Relaxed structures from a DFT study of Al on Zr's site next to interstitial F in ZrO2 (P21/c); on the O site with 3 Zr at 2.05 to 2.16 Å

They can include metastable forms, forms that only their symmetry keeps from distorting, and reference structures, such as a clean host or a free molecule. Many lattices were held, and may come from another functional. Learned potentials proposed many of the starting structures, and made any amorphous part.

A supercell with the defect (1 Al, 1 F, 96 O and 47 Zr atoms, charge -2), relaxed in r2SCAN:
145
Lattice="-4.2917 -10.4497 -5.2508 4.2917 -10.4497 5.2508 -11.1685 5.2249 5.2802" pbc="T T T"
Zr -3.378 -10.246 -3.715
O -4.954 -9.115 -2.736
O -4.48 -6.577 -2.483
O -4.494 -11.791 -2.439
O -2.622 -14.784 -1.816
O -2.612 -9.563 -1.806
O -7.758 -9.513 -1.811
O -2.617 -4.341 -1.835
Zr -6.066 -10.673 -1.465
Zr -6.02 -5.418 -1.499
Zr -3.812 -13.291 -1.068
Zr -3.801 -8.063 -1.076
Zr -8.958 -8.035 -1.084
O -2.064 -17.457 -0.848
O -7.27 -12.166 -0.754
O -2.094 -12.166 -0.781
O -2.082 -6.96 -0.785
O -12.46 -6.915 -0.776
O -7.252 -6.906 -0.76
O -0.252 -19.766 -0.167
O -5.381 -14.427 -0.097
O -0.253 -14.443 -0.134
O -10.546 -9.161 -0.123
O -5.386 -9.164 -0.084
O -0.202 -9.222 -0.126
O -10.546 -3.956 -0.106
O -5.349 -3.922 -0.135
O -0.261 -3.944 -0.117
O -10.09 -6.485 0.121
O -4.931 -11.73 0.158
O -4.913 -6.487 0.159
O -3.038 -13.972 0.815
O -8.219 -8.697 0.837
O -3.024 -8.748 0.814
O -13.39 -3.513 0.82
O -8.21 -3.489 0.822
O -3.025 -3.512 0.786
Zr -1.331 -18.104 1.105
Zr -6.512 -12.87 1.127
Zr -1.322 -12.827 1.124
Zr -1.279 -7.67 1.131
Zr -11.664 -7.612 1.102
Zr -11.66 -2.397 1.116
Zr -6.471 -2.393 1.114
Zr -6.51 -7.567 1.172
Zr -1.339 -2.378 1.183
Zr -4.237 -15.477 1.527
Zr 0.897 -15.477 1.502
Zr -9.408 -10.248 1.513
Zr -4.266 -10.219 1.549
Zr -9.416 -4.992 1.536
Zr -4.238 -4.993 1.547
Zr 0.907 -4.993 1.514
Zr -4.253 0.205 1.541
O -2.522 -16.611 1.826
O -2.58 -11.358 1.83
O -7.68 -11.35 1.819
O -2.509 -6.154 1.844
O -7.688 -6.045 1.845
O -7.687 -0.876 1.832
O -12.828 -6.119 1.871
O -2.567 -0.923 1.943
O -5.813 -14.35 2.523
O -0.639 -14.338 2.481
O -10.992 -9.089 2.503
O -5.848 -9.103 2.54
O -0.55 -9.149 2.51
O -10.996 -3.866 2.519
O -5.812 -3.875 2.52
O -0.65 -3.906 2.539
O -5.806 1.349 2.503
O -5.348 -17.013 2.746
O -0.153 -6.608 2.749
O -5.365 -11.796 2.778
O -0.297 -11.785 2.764
O -10.507 -11.738 2.771
O -10.489 -6.559 2.751
O -5.367 -6.541 2.808
O -10.511 -1.31 2.772
O -5.352 -1.333 2.758
O -8.639 -14.788 3.446
O -3.464 -14.781 3.431
O 1.908 -9.755 3.354
O -8.707 -9.691 3.411
O -3.481 -9.519 3.415
O -3.436 -4.314 3.416
O -8.658 0.937 3.448
O -8.699 -4.332 3.477
Zr -6.938 -15.899 3.728
Zr -1.771 -10.659 3.725
Zr -1.734 -5.487 3.733
Zr -6.946 -0.199 3.726
Zr -12.077 -10.673 3.75
Zr -6.943 -10.678 3.759
Zr -12.047 -5.453 3.776
Zr -12.085 -0.213 3.765
Zr -7.056 -5.477 3.893
Zr -9.872 -13.31 4.146
Zr 0.604 -13.188 4.115
Zr 0.578 -8.19 4.075
Zr -9.836 -8.118 4.102
Zr -4.675 -13.279 4.167
Zr -4.721 -8.042 4.18
O -7.965 -7.288 4.187
Zr -4.685 -2.86 4.155
Zr -9.858 -2.79 4.183
Zr -9.928 2.468 4.168
O -8.112 -1.722 4.43
O -8.122 -12.206 4.457
O -2.971 -12.157 4.47
O -2.972 -6.93 4.477
O 2.222 -12.011 4.657
O -1.059 -9.18 5.116
O -6.229 -3.936 5.139
O -6.253 -9.204 5.177
O -10.941 -11.777 5.409
O -5.792 -11.729 5.4
O -0.615 -11.712 5.387
O -10.886 -6.567 5.387
O -0.589 -6.524 5.365
O -5.785 -1.264 5.37
O -10.948 -1.246 5.394
O -5.741 -6.564 5.476
O -10.907 3.909 5.506
O -9.024 -8.888 5.928
O -8.159 -5.626 5.948
O -3.881 -8.763 6.042
O 1.295 -8.818 5.99
O -3.916 -3.556 6.064
O -9.097 1.745 6.062
O -9.193 -3.276 6.161
Zr -7.473 -7.574 6.332
Zr -2.197 -7.609 6.346
Zr -7.358 -2.369 6.378
Zr -9.961 -5.116 6.745
Zr -5.126 -10.197 6.801
Zr -5.214 -5.002 6.831
O -8.56 -11.369 7.118
O -3.452 -6.168 7.127
O -8.511 -0.805 7.067
F -9.176 -7.094 7.58
O -6.606 -3.736 7.737
O -6.682 -9.024 7.783
O -6.584 -6.388 8.168
Al -7.808 -5.489 9.325
